Relaxed structures from a DFT study of the gas-phase protolysis MoF6 + H2O2 → Mo(OOH)F5 + HF

They can include metastable forms and fragments. Learned potentials proposed many of the starting structures.

A free molecule (5 F, 1 H, 1 Mo and 2 O atoms, singlet), relaxed in ωB97X-D3(BJ):
9
pbc="F F F"
Mo 0.484 0.193 0.403
F -1.354 -0.116 0.644
F 0.216 1.98 0.089
F 0.917 -1.506 0.938
F 2.23 0.44 -0.029
F 0.453 0.619 2.174
O 0.015 -0.311 -1.286
O -1.172 -0.682 -1.851
H -1.788 -0.617 -1.083

The products' complex (6 F, 2 H, 1 Mo and 2 O atoms, singlet), relaxed in ωB97X-D3(BJ):
11
pbc="F F F"
Mo 0.638 0.492 0.536
F 1.594 1.861 -0.152
F -0.614 -0.847 0.963
F 0.903 1.003 2.263
F 2.056 -0.596 1.026
F -2.012 -1.45 -1.105
F -0.83 1.613 0.659
O 0.996 -0.516 -1.04
H -1.789 -1.518 -0.189
O -0.079 0.29 -1.468
H -0.862 -0.334 -1.493
